Relaxed structures from a DFT study of these cases:
- an O vacancy with 2 N in place of 2 O beside it near the interface of amorphous HfO2 on amorphous In2O3
- an O vacancy near the interface of amorphous HfO2 on amorphous In2O3

They can include metastable forms and reference structures, such as a clean host or a free molecule. Learned potentials proposed many of the starting structures, and made any amorphous part.

A periodic cell (Hf40In52N2O155, net moment 2 μB), relaxed in r2SCAN:
249
Lattice="11 0 0 0 11 0 0 0 26.2338" pbc="T T T"
O 10.898 9.497 0.013
Hf 7.732 8.141 0.212
Hf 5.57 5.5 0.321
O 9.536 7.167 0.278
O 5.846 9.477 0.258
O 10.994 4.577 0.398
O 3.885 6.469 0.528
In 9.849 0.239 0.628
O 1.074 0.844 0.565
In 1.804 5.707 0.583
O 7.742 0.872 0.738
O 2.724 3.691 0.995
O 2.797 9.684 1.113
In 5.735 0.356 1.384
In 0.765 2.921 1.414
In 4.326 8.306 1.418
O 3.785 1.282 1.591
O 6.499 7.2 1.642
O 8.667 9.352 1.67
O 9.907 1.995 1.883
In 10.718 8.34 1.906
In 7.931 2.872 2.036
O 5.571 4.625 2.1
O 1.502 7.261 2.083
In 2.123 0.161 2.445
O 6.097 2.034 2.63
In 4.181 3.085 2.694
O 1.001 4.771 2.892
O 8.239 4.719 3.059
O 0.195 10.201 3.075
O 5.625 10.176 3.219
O 1.371 1.966 3.29
In 7.487 9.185 3.335
O 4.246 7.512 3.398
In 6.483 5.949 3.452
In 10.143 5.355 3.622
O 10.003 7.473 3.745
In 2.348 6.456 3.794
In 10.286 1.429 3.906
O 8.243 1.98 4.08
O 3.484 4.528 4.175
O 7.139 7.586 4.508
O 2.678 10.568 4.489
In 6.33 0.955 4.558
O 4.338 2.014 4.64
O 10.409 3.428 4.745
In 1.553 3.625 4.662
In 4.225 9.058 4.848
O 7.875 10.422 4.957
In 0.789 9.614 5.056
O 2.223 8.059 5.291
O 6.395 5.021 5.415
In 8.289 3.587 5.484
O 1.241 5.605 5.567
O 10.691 0.475 5.692
O 9.213 5.504 5.683
In 8.934 7.534 5.659
In 4.778 3.728 5.813
In 3.188 0.888 6.12
O 6.679 2.396 6.205
O 5.092 10.704 6.155
O 1.814 2.57 6.432
O 10.352 8.898 6.484
O 4.6 7.926 6.637
In 8.968 10.564 6.678
In 10.727 4.96 7.039
In 2.592 6.74 7
In 5.997 6.349 7.136
O 4.153 5.211 7.235
O 7.556 7.902 7.198
O 9.604 3.116 7.413
In 0.309 1.592 7.524
O 4.194 2.355 7.462
O 1.874 10.896 7.56
In 5.987 1.373 7.857
In 5.708 9.341 7.865
O 1.541 5.037 8.139
O 7.388 10.776 8.112
O 10.059 6.499 8.33
O 10.107 0.104 8.396
In 2.945 3.622 8.543
O 7.248 5.18 8.606
O 1.708 7.7 8.622
In 0.312 9.233 8.573
O 4.697 10.956 8.995
In 8.222 7.178 9.108
O 5.9 7.669 9.126
O 1.487 2.169 9.335
In 8.65 3.507 9.323
In 2.637 0.337 9.558
O 6.579 2.431 9.577
In 0.675 6.057 9.742
O 9.489 8.871 9.715
O 10.422 4.339 9.962
In 8.63 10.829 10.026
O 3.991 4.266 10.19
In 5.987 4.533 10.192
O 1.246 10.037 10.363
O 9.271 1.826 10.61
In 5.559 0.886 10.832
O 6.618 10.049 10.922
In 0.334 2.857 11.08
O 7.816 7.323 11.227
In 5.658 8.072 11.183
O 3.581 1.154 11.277
O 7.783 4.302 11.3
O 0.37 7.199 11.433
O 1.617 4.785 11.509
N 3.504 7.63 11.519
O 5.665 5.95 11.755
In 9.577 8.262 11.841
In 1.794 8.794 11.928
In 3.592 5.445 12.019
O 8.959 10.301 12.112
In 8.283 2.631 12.419
O 6.663 1.309 12.505
O 1.02 1.684 12.728
In 7.578 5.839 12.811
O 10.212 3.68 12.86
In 0.172 5.522 12.93
In 3.057 2.262 12.987
O 4.467 3.733 13.119
In 7.048 10.347 13.181
O 5.575 8.826 13.259
O 0.094 8.961 13.312
O 9.418 6.747 13.429
In 10.184 10.791 13.722
O 9.241 1.604 14.006
O 7.26 3.639 14.198
O 1.602 3.973 14.223
O 3.889 6.107 14.162
O 3.697 1.059 14.536
Hf 0.184 2.623 14.539
In 2.332 10.363 14.544
O 6.518 6.193 14.621
O 8.788 9.339 14.673
Hf 5.38 4.317 14.842
O 0.74 6.395 14.755
Hf 4.782 7.965 14.933
O 6.905 0.336 15.14
O 0.571 0.519 15.111
Hf 10.459 7.957 15.176
Hf 2.411 5.492 15.528
Hf 7.954 2.213 15.605
O 1.231 8.801 15.611
O 9.729 3.581 15.653
N 3.886 9.646 15.847
O 3.613 3.867 15.938
O 6.41 8.455 15.93
Hf 4.899 0.53 16.133
O 5.937 2.622 16.222
O 9.243 6.441 16.267
O 3.428 7.07 16.437
O 9.175 0.789 16.532
Hf 8.087 10.035 16.524
O 0.955 2.43 16.565
Hf 7.258 6.778 16.574
O 5.776 5.324 16.764
O 10.054 9.276 16.883
Hf 2.383 8.589 17.246
Hf 9.459 4.646 17.299
Hf 0.138 0.769 17.371
O 1.736 5.013 17.377
O 8.089 3.161 17.492
O 6.248 10.675 17.48
O 3.674 1.111 17.599
Hf 2.608 3.096 17.646
O 7.916 8.309 17.85
O 1.477 10.377 17.917
Hf 6.291 3.923 18.027
O 0.73 7.468 18.068
O 7.734 5.543 18.294
O 4.446 3.38 18.554
O 10.653 4.424 18.811
Hf 10.032 8.573 18.834
O 8.504 10.39 18.784
O 1.537 1.663 18.936
O 10.121 1.55 19.015
O 3.226 9.019 19.126
Hf 6.604 9.653 19.136
Hf 1.263 5.83 19.328
O 5.87 7.804 19.346
Hf 2.951 0.126 19.357
O 2.172 3.873 19.63
O 3.201 6.216 19.613
O 9.112 7.168 19.922
O 4.985 10.674 19.934
Hf 0.284 2.911 20.13
O 6.156 4.454 20.097
Hf 7.184 6.388 20.23
O 10.514 9.9 20.265
Hf 8.984 0.577 20.406
Hf 4.118 3.655 20.52
Hf 4.054 7.671 20.485
O 7.232 1.781 20.583
O 0.533 7.444 20.593
O 3.704 1.681 20.776
O 7.228 10.221 21.053
O 0.333 4.911 21.177
O 1.963 10.731 21.2
O 9.621 2.461 21.33
O 8.465 5.112 21.303
Hf 5.654 0.758 21.535
O 5.509 6.664 21.509
Hf 0.881 9.088 21.732
Hf 7.473 3.468 21.828
Hf 9.946 6.51 21.827
O 1.13 2.455 21.99
O 3.229 4.696 21.989
O 7.831 7.574 21.995
O 2.816 8.056 22.032
O 5.401 2.83 22.157
O 9.35 0.109 22.371
O 10.043 8.506 22.637
O 4.285 10.913 22.733
Hf 2.506 1.05 22.816
Hf 8.081 9.543 22.877
Hf 1.353 4.436 23.011
O 6.487 4.773 23.194
O 0.695 6.461 23.183
Hf 10.263 1.765 23.276
Hf 6.509 6.795 23.379
O 6.813 0.309 23.51
O 8.244 2.766 23.51
Hf 4.47 4.381 23.617
O 6.19 8.824 23.64
O 0.845 0.577 23.813
O 3.024 2.805 23.819
O 1.184 9.024 23.819
O 9.255 6.266 23.899
O 10.787 3.637 23.992
O 4.591 6.421 23.98
Hf 2.65 7.297 24.002
O 2.522 5.218 24.504
Hf 5.054 10.294 24.538
Hf 10.494 7.862 24.686
O 8.608 9.006 24.798
O 3.164 0.421 24.869
O 3.548 8.903 24.913
O 9.387 1.105 25.014
Hf 7.459 1.753 25.094
In 9.419 4.712 25.301
O 6.915 6.55 25.422
O 4.995 3.883 25.519
O 5.506 1.128 25.574
O 1.296 7.359 25.6
Hf 1.804 10.084 25.551
In 3.555 2.241 25.877
O 7.861 3.58 26.178

A periodic cell (Hf40In52N2O155, charge +3, net moment 1 μB), relaxed in r2SCAN:
249
Lattice="11 0 0 0 11 0 0 0 26.2338" pbc="T T T"
O 10.823 9.498 0.078
O 0.032 4.493 0.189
Hf 5.254 5.485 0.239
O 5.79 9.514 0.262
O 9.507 7.234 0.426
Hf 7.739 8.213 0.412
O 1.033 0.807 0.537
In 9.758 0.263 0.558
O 7.677 0.84 0.609
O 3.674 6.591 0.611
In 1.599 5.748 0.931
O 2.752 3.715 0.962
In 0.728 2.888 1.35
O 2.741 9.617 1.268
In 5.7 0.394 1.36
O 3.727 1.269 1.556
In 4.383 8.357 1.56
O 9.863 1.973 1.808
O 8.639 9.515 1.754
In 7.926 2.925 2
O 6.487 7.561 1.956
O 5.463 4.78 2.064
In 10.621 8.486 2.08
O 1.262 7.264 2.414
In 2.122 0.178 2.523
O 6.048 2.132 2.509
In 4.124 3.149 2.646
O 0.837 4.645 2.697
O 8.217 4.732 3.097
O 5.587 10.236 3.212
O 0.208 10.251 3.241
O 1.327 1.962 3.272
In 6.517 5.982 3.449
In 7.397 9.101 3.404
O 4.121 7.616 3.521
In 10.149 5.428 3.683
O 9.585 7.5 3.662
In 10.222 1.369 3.84
O 8.191 1.951 3.967
In 2.328 6.602 4.065
O 3.344 4.611 4.196
In 6.315 0.999 4.472
O 2.727 10.583 4.508
O 4.304 2.114 4.552
In 1.434 3.647 4.584
O 10.307 3.393 4.664
O 6.908 7.593 4.729
In 4.297 9.161 4.912
O 7.86 10.422 4.93
O 0.824 5.633 5.268
In 0.893 9.79 5.295
In 8.27 3.599 5.395
O 6.335 5.021 5.353
In 8.89 7.586 5.648
O 2.192 8.095 5.628
O 10.634 0.564 5.705
In 4.702 3.826 5.77
O 9.082 5.538 5.776
In 3.195 1.026 6.04
O 6.666 2.443 6.093
O 5.132 10.836 6.105
O 1.766 2.723 6.442
O 10.344 8.924 6.49
In 8.928 10.609 6.643
O 4.644 8.05 6.695
In 10.693 5.044 7.034
In 6.082 6.44 6.96
O 7.623 8.015 7.237
O 4.205 5.332 7.284
O 1.876 10.964 7.348
O 4.185 2.448 7.389
O 9.621 3.16 7.412
In 2.801 6.995 7.361
In 0.254 1.637 7.501
In 5.973 1.397 7.703
In 5.814 9.399 7.873
O 1.561 5.251 8.057
O 7.394 10.847 8.092
O 10.08 0.079 8.356
In 2.842 3.674 8.422
O 10.164 6.655 8.357
O 7.258 5.191 8.512
In 0.119 9.092 8.54
O 4.698 10.984 8.874
O 5.885 7.657 9.035
O 1.769 7.793 9.02
In 8.224 7.12 9.054
O 1.473 2.201 9.293
In 8.6 3.457 9.298
In 2.63 0.353 9.371
O 6.562 2.447 9.427
In 0.626 6.03 9.837
O 9.425 8.826 9.819
O 10.384 4.324 9.923
In 5.86 4.548 9.967
In 8.711 10.808 10.035
O 1.054 10.245 10.105
O 3.896 4.031 10.181
O 9.289 1.779 10.613
In 5.627 0.889 10.658
O 6.763 10.094 10.817
In 0.36 2.873 11.084
O 7.72 7.128 11.109
In 5.811 8.086 11.054
O 3.639 0.853 11.186
O 7.585 4.16 11.223
N 3.693 8.532 11.212
In 1.636 8.835 11.441
O 1.527 4.908 11.509
O 5.382 5.983 11.501
O 0.274 7.266 11.578
In 9.368 8.075 11.923
In 3.528 5.184 12.055
O 9.004 10.074 12.321
O 6.607 1.323 12.433
In 8.333 2.57 12.408
In 7.369 5.644 12.694
O 1.191 1.813 12.751
O 10.22 3.601 12.823
In 3.252 1.917 12.881
In 0.04 5.516 13.091
O 5.791 8.714 13.122
In 7.018 10.4 13.095
O 4.38 3.613 13.196
O 1.11 9.679 13.206
O 9.175 6.495 13.284
O 3.415 6.49 13.79
In 10.354 10.596 13.838
O 9.374 1.436 13.941
O 7.326 3.482 14.151
O 1.451 4.171 14.296
O 6.055 5.896 14.3
O 3.855 0.772 14.467
Hf 0.263 2.574 14.541
Hf 4.991 7.702 14.698
In 2.308 10.201 14.807
Hf 5.457 4.025 14.891
O 0.548 6.495 14.889
O 9.407 9.135 15.027
O 7.109 0.126 15.103
O 0.679 0.502 15.256
Hf 2.358 5.675 15.389
Hf 8.057 2.051 15.541
N 4.183 9.552 15.48
O 9.715 3.361 15.623
O 6.661 8.147 15.772
O 3.611 4.023 15.891
O 1.392 8.638 15.944
Hf 5.095 0.432 16.105
O 5.968 2.379 16.124
Hf 10.528 7.799 16.071
O 9.204 6 16.259
O 3.679 7.158 16.331
O 9.251 0.743 16.561
O 1.025 2.508 16.58
O 6.04 5.062 16.706
Hf 8.286 9.979 16.668
Hf 7.357 6.723 16.91
Hf 9.434 4.362 17.327
Hf 0.289 0.643 17.421
O 3.743 1.083 17.399
O 1.825 5.236 17.354
O 8.826 8.079 17.419
O 10.402 9.783 17.394
O 6.304 10.403 17.427
O 8.036 2.901 17.491
Hf 2.616 3.294 17.537
Hf 2.536 8.3 17.572
O 0.472 7.416 18.04
O 1.794 10.248 17.993
Hf 6.378 3.8 18.146
O 7.865 5.254 18.499
O 4.467 3.253 18.561
O 6.56 7.543 18.598
O 10.735 4.378 18.785
O 4.014 9.219 18.757
O 1.643 1.69 18.937
O 8.293 10.102 18.91
O 10.165 1.48 18.993
Hf 10.087 8.666 19.124
Hf 3.15 0.251 19.175
Hf 6.256 9.506 19.242
O 2.796 7.038 19.345
Hf 1.132 5.878 19.365
O 2.235 4.055 19.571
O 5.101 0.061 19.883
O 8.936 7.315 20.032
Hf 0.313 2.884 20.073
O 5.992 4.581 20.144
Hf 8.882 0.558 20.337
Hf 7.081 6.488 20.298
O 7.195 1.891 20.538
Hf 4.084 3.608 20.513
O 10.498 10.123 20.471
O 0.364 7.624 20.65
Hf 3.587 8.293 20.665
O 5.49 7.885 20.777
O 2.392 10.047 20.834
O 3.568 1.684 20.917
O 7.089 10.214 21.099
O 0.328 5.031 21.154
O 9.634 2.452 21.253
O 8.497 5.143 21.252
Hf 5.716 0.809 21.633
Hf 7.439 3.566 21.768
O 1.177 2.568 21.916
O 3.261 4.808 21.88
Hf 9.826 6.587 21.891
Hf 0.781 9.289 21.993
O 7.722 7.52 22.124
O 5.398 2.866 22.213
O 9.076 0.199 22.336
O 2.577 7.871 22.317
Hf 2.583 1.135 22.736
O 4.26 10.881 22.709
O 6.326 5.12 22.791
O 9.927 8.561 22.766
O 0.758 0.268 22.885
Hf 7.962 9.554 22.897
Hf 1.286 4.496 22.959
Hf 10.229 1.717 23.105
O 0.4 6.387 23.38
O 6.748 0.283 23.537
O 8.139 2.88 23.473
Hf 4.432 4.473 23.54
O 6.094 8.78 23.678
O 2.992 2.818 23.774
Hf 6.733 6.821 23.78
O 10.755 3.557 23.862
O 8.935 6.237 24.005
O 1.084 8.979 24.057
O 4.718 6.409 24.259
Hf 2.605 7.277 24.274
O 2.566 5.228 24.354
Hf 4.985 10.246 24.559
O 2.898 0.422 24.775
Hf 10.399 7.813 24.829
O 8.424 8.882 24.844
O 9.39 1.104 24.88
Hf 7.397 1.743 25.045
O 3.515 8.921 25.049
In 9.402 4.55 25.198
O 5 3.839 25.396
O 5.39 1.116 25.509
In 3.505 2.221 25.835
O 6.861 6.506 25.801
O 1.206 7.278 25.776
Hf 1.784 10.025 25.772
O 7.86 3.497 26.14

A periodic cell (Hf40In52N2O155, charge +1, net moment 1 μB), relaxed in r2SCAN:
249
Lattice="11 0 0 0 11 0 0 0 26.2338" pbc="T T T"
O 10.867 9.475 0.084
Hf 5.545 5.46 0.343
Hf 7.678 8.151 0.257
O 5.783 9.473 0.271
O 10.909 4.508 0.396
O 9.461 7.203 0.369
O 1.035 0.805 0.523
O 3.839 6.419 0.491
In 9.759 0.21 0.58
O 7.673 0.84 0.64
In 1.711 5.665 0.732
O 2.666 3.663 0.957
O 2.814 9.662 1.193
In 5.67 0.343 1.359
In 0.708 2.852 1.363
In 4.32 8.241 1.423
O 3.72 1.279 1.551
O 6.432 7.171 1.639
O 8.61 9.4 1.686
O 9.844 1.939 1.85
In 7.89 2.891 2.021
In 10.675 8.358 1.963
O 5.524 4.606 2.121
O 1.494 7.312 2.14
In 2.097 0.168 2.475
O 6.062 2.014 2.576
In 4.13 3.07 2.67
O 0.975 4.806 2.857
O 8.167 4.72 3.101
O 0.175 10.218 3.119
O 5.584 10.18 3.218
O 1.323 1.978 3.259
O 4.245 7.468 3.416
In 7.46 9.227 3.361
In 6.389 5.982 3.476
In 10.093 5.345 3.59
In 2.315 6.479 3.849
O 9.978 7.452 3.751
In 10.234 1.405 3.887
O 8.208 2.001 4.042
O 3.44 4.53 4.164
In 6.308 0.977 4.523
O 7.134 7.606 4.498
O 2.679 10.578 4.477
O 4.312 2.036 4.606
In 1.512 3.631 4.64
O 10.377 3.429 4.696
In 4.216 9.067 4.824
O 7.891 10.473 4.94
In 0.803 9.66 5.104
O 2.203 8.079 5.334
In 8.258 3.623 5.442
O 6.332 5.071 5.421
O 1.241 5.6 5.594
In 8.931 7.534 5.641
O 10.683 0.509 5.696
O 9.211 5.503 5.697
In 4.736 3.755 5.804
In 3.189 0.919 6.088
O 6.644 2.451 6.138
O 5.102 10.733 6.101
O 1.799 2.604 6.428
O 10.349 8.902 6.489
O 4.589 7.931 6.585
In 8.981 10.581 6.673
In 2.578 6.749 7.046
In 10.728 4.944 7.054
In 5.956 6.373 7.144
O 7.548 7.915 7.173
O 4.128 5.209 7.296
O 4.191 2.362 7.443
O 9.611 3.117 7.444
In 0.313 1.611 7.536
O 1.895 10.91 7.487
In 6.016 1.385 7.778
In 5.744 9.373 7.777
O 7.417 10.803 8.055
O 1.519 5.046 8.193
O 10.1 6.512 8.32
O 10.147 0.096 8.396
In 2.93 3.623 8.541
O 7.207 5.191 8.577
In 0.326 9.214 8.555
O 1.746 7.691 8.717
O 4.771 10.968 8.93
In 8.243 7.158 9.016
O 5.777 7.741 9.061
O 1.507 2.158 9.36
In 8.632 3.481 9.377
In 2.722 0.349 9.465
O 6.626 2.452 9.482
O 9.527 8.845 9.716
In 0.628 6.066 9.808
O 10.381 4.347 10.029
In 5.91 4.54 10.121
In 8.778 10.82 10.065
O 1.315 10.075 10.246
O 3.959 3.99 10.301
In 5.719 0.901 10.734
O 9.324 1.805 10.671
O 6.85 10.135 10.847
O 7.728 7.238 11.018
In 0.392 2.878 11.13
In 5.741 8.199 11.103
O 3.734 0.936 11.237
O 7.617 4.236 11.341
O 1.576 4.908 11.506
O 5.4 6.062 11.543
O 0.419 7.329 11.515
In 1.974 8.743 11.662
In 9.469 8.116 11.804
In 3.538 5.283 12.118
N 3.951 8.615 12.327
O 9.19 10.13 12.263
O 6.729 1.331 12.485
In 8.386 2.652 12.52
In 7.346 5.88 12.711
O 1.296 1.859 12.812
In 3.346 2.119 12.855
O 10.288 3.61 12.868
In 0.093 5.533 13.038
O 9.247 6.538 13.126
In 7.23 10.415 13.13
O 4.511 3.755 13.208
O 6.429 8.532 13.185
O 1.156 9.579 13.358
O 3.372 6.56 13.814
In 10.431 10.597 13.891
O 9.485 1.48 14.037
O 7.376 3.474 14.282
O 3.972 0.95 14.419
O 1.482 4.273 14.376
O 6.096 6.012 14.415
Hf 4.945 7.884 14.506
Hf 0.351 2.638 14.609
In 2.513 10.391 14.651
O 0.478 6.581 14.77
Hf 5.515 4.111 14.98
O 9.418 9.14 15.03
O 7.182 0.218 15.125
O 0.786 0.425 15.285
Hf 2.324 5.872 15.515
Hf 8.198 2.128 15.669
O 9.838 3.49 15.71
N 4.085 9.535 15.696
O 6.596 8.38 15.797
O 3.664 4.049 15.895
O 8.93 6.142 16.036
Hf 5.118 0.513 16.081
Hf 10.46 7.684 16.106
O 6.086 2.425 16.29
O 4.083 6.934 16.285
O 1.587 7.791 16.474
O 9.369 0.692 16.608
O 1.129 2.394 16.564
Hf 8.277 9.984 16.597
O 6.065 5.053 16.785
Hf 7.145 6.844 16.827
Hf 9.488 4.67 17.324
O 1.757 5.09 17.317
Hf 3.211 8.459 17.29
O 10.608 9.565 17.346
Hf 0.422 0.536 17.415
O 3.803 1.13 17.397
O 8.643 8.141 17.441
O 6.335 10.505 17.417
Hf 2.701 3.241 17.495
O 8.233 3.036 17.567
O 2.034 10.189 17.922
O 10.696 6.724 18.016
Hf 6.471 3.766 18.171
O 7.867 5.397 18.482
O 4.531 3.304 18.558
O 6.393 7.635 18.746
O 10.743 4.183 18.756
O 1.707 1.622 18.9
O 8.363 10.167 18.879
O 10.28 1.337 19.023
Hf 10.045 8.586 19.079
Hf 1.085 5.807 19.225
O 2.863 6.822 19.156
O 4.151 9.149 19.173
Hf 6.35 9.667 19.199
Hf 3.182 0.245 19.262
O 2.256 3.977 19.55
O 5.206 0.257 19.753
Hf 0.371 2.801 20.034
O 8.933 7.345 20.117
O 6.115 4.472 20.181
Hf 7.16 6.402 20.248
Hf 8.963 0.56 20.352
Hf 4.112 3.626 20.488
O 0.451 7.649 20.469
O 10.463 10.045 20.456
O 7.273 1.861 20.604
Hf 3.751 7.766 20.597
O 3.638 1.734 20.907
O 2.194 10.558 20.994
O 0.325 5.005 21.095
O 7.032 10.155 21.116
O 5.429 7.042 21.246
O 9.696 2.42 21.261
O 8.519 5.13 21.306
Hf 5.715 0.844 21.611
Hf 7.466 3.545 21.829
O 1.206 2.532 21.914
O 3.264 4.83 21.863
Hf 9.912 6.569 21.87
Hf 0.809 9.329 21.898
O 2.609 8.101 22.137
O 5.422 2.844 22.226
O 7.758 7.537 22.158
O 9.098 0.187 22.359
Hf 2.538 1.039 22.643
O 9.973 8.546 22.718
O 4.296 10.874 22.682
Hf 1.334 4.456 22.896
Hf 8.007 9.544 22.909
O 6.388 4.926 23.022
O 0.702 0.283 23.059
Hf 10.243 1.734 23.149
O 0.677 6.47 23.142
Hf 6.354 6.888 23.437
O 8.24 2.881 23.532
O 6.766 0.358 23.556
Hf 4.408 4.401 23.567
O 3.041 2.774 23.725
O 6.107 8.899 23.675
O 4.444 6.483 23.817
O 10.839 3.566 23.923
O 9.302 6.226 23.967
O 1.096 8.982 23.999
Hf 2.511 7.252 24.081
O 2.492 5.162 24.417
Hf 4.941 10.299 24.542
O 2.936 0.408 24.749
Hf 10.406 7.843 24.77
O 9.4 1.132 24.95
O 8.538 9.021 24.852
O 3.495 8.879 24.985
Hf 7.414 1.737 25.054
In 9.408 4.551 25.204
O 6.811 6.589 25.402
O 5.384 1.132 25.546
O 4.973 3.91 25.456
O 1.189 7.225 25.679
Hf 1.804 10.009 25.695
In 3.488 2.236 25.804
O 7.787 3.579 26.179

A periodic cell (Hf40In52N2O155), relaxed in r2SCAN:
249
Lattice="11 0 0 0 11 0 0 0 26.2338" pbc="T T T"
O 10.874 9.479 0.092
Hf 7.685 8.159 0.264
O 5.787 9.486 0.258
O 10.916 4.515 0.409
Hf 5.526 5.494 0.351
O 9.465 7.208 0.366
O 1.043 0.814 0.516
O 3.825 6.456 0.492
In 9.763 0.211 0.579
O 7.681 0.828 0.629
In 1.709 5.682 0.768
O 2.673 3.676 0.956
O 2.824 9.678 1.19
In 5.678 0.354 1.353
In 0.718 2.855 1.365
O 3.727 1.29 1.548
In 4.331 8.265 1.458
O 6.418 7.197 1.639
O 8.617 9.4 1.691
O 9.846 1.938 1.841
In 7.902 2.918 2.021
In 10.684 8.374 1.984
O 5.513 4.627 2.119
O 1.508 7.342 2.155
In 2.106 0.175 2.483
O 6.072 2.031 2.555
In 4.131 3.082 2.675
O 0.999 4.83 2.856
O 8.194 4.792 2.967
O 0.186 10.231 3.131
O 1.338 1.99 3.249
O 5.579 10.18 3.193
O 4.246 7.478 3.433
In 7.449 9.228 3.359
In 6.429 5.969 3.473
In 10.096 5.332 3.58
O 9.982 7.437 3.74
In 10.229 1.4 3.875
In 2.315 6.493 3.871
O 8.207 2.058 4.04
O 3.448 4.532 4.172
In 6.317 0.998 4.511
O 7.144 7.604 4.488
O 2.696 10.592 4.472
O 4.337 2.042 4.6
O 10.384 3.423 4.644
In 1.511 3.645 4.651
In 4.22 9.067 4.849
O 7.904 10.519 4.891
In 0.831 9.694 5.145
O 2.222 8.095 5.338
O 6.383 5.044 5.414
In 8.315 3.583 5.54
O 1.244 5.606 5.607
In 8.954 7.512 5.629
O 10.668 0.523 5.689
O 9.25 5.482 5.697
In 4.758 3.758 5.805
In 3.201 0.93 6.087
O 5.112 10.726 6.092
O 6.662 2.427 6.157
O 1.802 2.595 6.412
O 10.338 8.912 6.459
O 4.611 7.918 6.607
In 8.96 10.569 6.651
In 10.748 4.983 7.123
In 2.611 6.757 7.06
O 7.598 7.902 7.142
In 6.005 6.342 7.157
O 4.161 5.205 7.283
O 4.2 2.363 7.438
O 9.62 3.117 7.405
O 1.885 10.907 7.446
In 0.328 1.601 7.535
In 6.002 1.351 7.775
In 5.758 9.334 7.795
O 7.399 10.768 8.042
O 1.576 5.061 8.204
O 10.107 0.108 8.367
O 10.062 6.496 8.398
In 0.253 9.222 8.549
In 2.975 3.63 8.579
O 7.231 5.127 8.598
O 1.623 7.709 8.598
O 4.74 10.923 8.911
O 5.956 7.657 9.019
In 8.196 7.161 9.075
O 1.545 2.144 9.343
In 8.681 3.452 9.372
In 2.695 0.306 9.466
O 6.644 2.377 9.487
O 9.482 8.854 9.732
In 0.692 6.079 9.833
O 10.482 4.278 9.92
In 8.734 10.804 10.058
In 5.966 4.435 10.175
O 1.228 10.107 10.234
O 3.99 3.966 10.343
In 5.69 0.839 10.715
O 9.36 1.749 10.661
O 6.822 10.085 10.843
N 3.548 7.531 11.033
In 0.469 2.905 11.134
O 7.693 7.271 11.127
In 5.598 8.007 11.08
O 3.716 0.926 11.246
O 7.768 4.155 11.284
O 1.577 4.875 11.543
O 0.341 7.299 11.532
In 1.996 8.689 11.554
O 5.647 5.856 11.699
In 9.446 8.098 11.83
In 3.549 5.612 12.01
O 9.107 10.096 12.332
O 6.698 1.346 12.461
In 8.433 2.566 12.485
O 1.369 1.905 12.839
In 3.42 2.253 12.788
In 7.45 5.702 12.776
O 10.309 3.604 12.865
In 0.114 5.542 13.045
O 5.727 8.849 13.123
In 7.104 10.399 13.093
O 9.254 6.527 13.209
O 4.439 3.935 13.26
O 1.281 9.647 13.255
In 10.471 10.568 13.846
O 9.509 1.464 14.029
O 3.468 6.654 13.983
O 7.382 3.534 14.226
O 4.012 1.027 14.39
O 1.453 4.316 14.454
Hf 0.375 2.645 14.591
O 6.23 6.09 14.582
In 2.555 10.49 14.611
Hf 4.985 7.862 14.741
O 0.524 6.646 14.75
Hf 5.504 4.163 14.98
O 9.475 9.136 15.036
O 7.186 0.214 15.096
O 0.783 0.409 15.276
Hf 2.337 5.899 15.541
Hf 8.201 2.13 15.629
O 9.837 3.474 15.702
O 6.709 8.431 15.792
N 4.047 9.58 15.755
O 3.674 4.094 15.939
Hf 5.12 0.539 16.072
O 8.981 6.121 16.053
Hf 10.492 7.688 16.12
O 6.088 2.451 16.245
O 4.133 6.978 16.484
O 1.595 7.795 16.513
O 9.361 0.711 16.601
O 1.146 2.39 16.559
Hf 8.297 9.98 16.583
O 6.054 5.056 16.834
Hf 7.196 6.813 16.802
Hf 9.504 4.631 17.327
Hf 0.416 0.554 17.416
O 3.804 1.139 17.4
O 1.756 5.108 17.353
O 8.672 8.136 17.44
Hf 3.179 8.512 17.356
O 10.61 9.587 17.352
O 6.353 10.535 17.409
O 8.228 3.026 17.549
Hf 2.7 3.264 17.509
O 2.007 10.218 17.982
O 10.723 6.755 18.052
Hf 6.475 3.758 18.18
O 7.889 5.399 18.475
O 4.536 3.291 18.573
O 6.421 7.656 18.741
O 10.75 4.189 18.773
O 1.713 1.652 18.909
O 8.375 10.172 18.878
O 10.286 1.353 19.024
Hf 10.055 8.596 19.084
O 2.853 6.855 19.217
O 4.16 9.179 19.21
Hf 6.361 9.688 19.185
Hf 3.191 0.283 19.281
Hf 1.094 5.823 19.251
O 2.268 3.993 19.572
O 5.222 0.289 19.75
Hf 0.381 2.812 20.05
O 8.94 7.36 20.124
O 6.125 4.483 20.18
Hf 7.17 6.418 20.234
Hf 8.972 0.567 20.353
Hf 4.123 3.64 20.499
O 0.446 7.663 20.505
O 10.473 10.061 20.463
O 7.285 1.874 20.603
Hf 3.773 7.792 20.632
O 3.639 1.749 20.921
O 2.197 10.576 21.012
O 0.328 5.011 21.111
O 7.039 10.166 21.111
O 9.704 2.429 21.262
O 8.525 5.144 21.305
O 5.446 7.035 21.254
Hf 5.727 0.854 21.614
Hf 7.477 3.557 21.829
O 1.208 2.539 21.933
O 3.272 4.84 21.877
Hf 9.915 6.585 21.878
Hf 0.812 9.339 21.911
O 5.432 2.854 22.225
O 7.77 7.55 22.162
O 2.617 8.115 22.161
O 9.104 0.196 22.359
Hf 2.545 1.045 22.657
O 9.977 8.561 22.73
O 4.306 10.883 22.681
Hf 1.339 4.468 22.91
Hf 8.011 9.555 22.911
O 6.399 4.928 23.033
O 0.709 0.293 23.08
Hf 10.248 1.745 23.154
O 0.679 6.478 23.158
Hf 6.374 6.89 23.443
O 8.249 2.871 23.52
O 6.773 0.358 23.553
Hf 4.418 4.411 23.577
O 3.053 2.784 23.733
O 6.107 8.902 23.666
O 4.459 6.492 23.831
O 10.841 3.579 23.934
O 9.298 6.236 23.971
O 1.099 8.988 24.012
Hf 2.519 7.259 24.103
O 2.504 5.17 24.423
Hf 4.95 10.303 24.545
O 2.949 0.419 24.752
Hf 10.412 7.851 24.78
O 9.411 1.131 24.948
O 8.536 9.03 24.856
O 3.498 8.894 24.982
Hf 7.426 1.741 25.056
In 9.418 4.572 25.221
O 6.819 6.593 25.41
O 5.393 1.147 25.538
O 4.98 3.93 25.467
O 1.188 7.223 25.689
Hf 1.809 10.026 25.7
In 3.501 2.249 25.81
O 7.809 3.564 26.163
